Relaxed structures: P-3m1 SrMg2Sb2(0001) on I-42m Ag2BaGeS4(100)

6 cells of SrMg2Sb2(0001) on 2 of Ag2BaGeS4(100), with [1-100] along [001]; the film is strained by −2.0% and −3.6% in the plane and +1.8% along its normal. The learned potential PET-MAD placed the film on the substrate, for up to three pairs of terminations. DFT then relaxed up to 6 Å on each side of the interface, with the rest of the substrate held and the rest of the film rigid, and the same atoms of each slab alone.

The strained slab of P-3m1 SrMg2Sb2(0001) alone (36 Mg, 36 Sb and 18 Sr atoms), relaxed in r2SCAN+rVV10:
90
Lattice="0 8.0011 0 -13.6251 0 0 0 0 34.56" pbc="T T F"
Mg -13.409 1.776 6.533
Mg -8.867 1.776 6.533
Mg -4.325 1.777 6.533
Mg -11.138 5.777 6.533
Mg -6.596 5.777 6.533
Mg -2.054 5.777 6.533
Sb -11.136 0.425 7.192
Sb -6.594 0.425 7.191
Sb -2.053 0.426 7.191
Sb -13.407 4.427 7.191
Sb -8.865 4.428 7.19
Sb -4.323 4.427 7.192
Sr -11.135 3.088 9.329
Sr -6.593 3.087 9.329
Sr -2.051 3.088 9.33
Sr -13.406 7.088 9.329
Sr -8.864 7.088 9.33
Sr -4.322 7.088 9.33
Sb -13.405 1.748 11.374
Sb -8.863 1.748 11.374
Sb -4.321 1.748 11.374
Sb -11.134 5.748 11.374
Sb -6.592 5.748 11.374
Sb -2.05 5.748 11.374
Mg -11.134 0.4 12.306
Mg -6.593 0.4 12.306
Mg -2.051 0.4 12.306
Mg -13.405 4.4 12.306
Mg -8.864 4.4 12.306
Mg -4.322 4.4 12.306
Mg -13.405 1.761 14.29
Mg -8.863 1.761 14.29
Mg -4.322 1.761 14.29
Mg -11.134 5.761 14.29
Mg -6.593 5.761 14.29
Mg -2.051 5.761 14.29
Sb -11.134 0.412 15.221
Sb -6.592 0.412 15.221
Sb -2.05 0.412 15.221
Sb -13.405 4.413 15.221
Sb -8.863 4.413 15.221
Sb -4.321 4.413 15.221
Sr -11.134 3.081 17.279
Sr -6.592 3.081 17.279
Sr -2.051 3.081 17.279
Sr -13.405 7.081 17.279
Sr -8.863 7.081 17.279
Sr -4.321 7.081 17.279
Sb -13.405 1.748 19.338
Sb -8.863 1.748 19.338
Sb -4.321 1.748 19.338
Sb -11.134 5.748 19.338
Sb -6.592 5.748 19.338
Sb -2.05 5.748 19.338
Mg -11.134 0.4 20.27
Mg -6.593 0.4 20.27
Mg -2.051 0.4 20.27
Mg -13.405 4.4 20.27
Mg -8.864 4.4 20.27
Mg -4.322 4.4 20.27
Mg -13.405 1.761 22.254
Mg -8.863 1.761 22.254
Mg -4.322 1.761 22.254
Mg -11.134 5.761 22.254
Mg -6.593 5.761 22.254
Mg -2.051 5.761 22.254
Sb -11.134 0.412 23.186
Sb -6.592 0.412 23.186
Sb -2.05 0.412 23.186
Sb -13.405 4.413 23.186
Sb -8.863 4.413 23.186
Sb -4.321 4.413 23.186
Sr -11.132 3.073 25.229
Sr -6.59 3.073 25.229
Sr -2.049 3.073 25.229
Sr -13.403 7.073 25.229
Sr -8.861 7.073 25.229
Sr -4.32 7.073 25.229
Sb -13.407 1.736 27.369
Sb -8.865 1.736 27.369
Sb -4.323 1.736 27.369
Sb -11.136 5.737 27.369
Sb -6.594 5.737 27.369
Sb -2.052 5.737 27.369
Mg -11.137 0.388 28.027
Mg -6.595 0.388 28.027
Mg -2.054 0.388 28.027
Mg -13.408 4.389 28.027
Mg -8.866 4.389 28.027
Mg -4.324 4.389 28.027
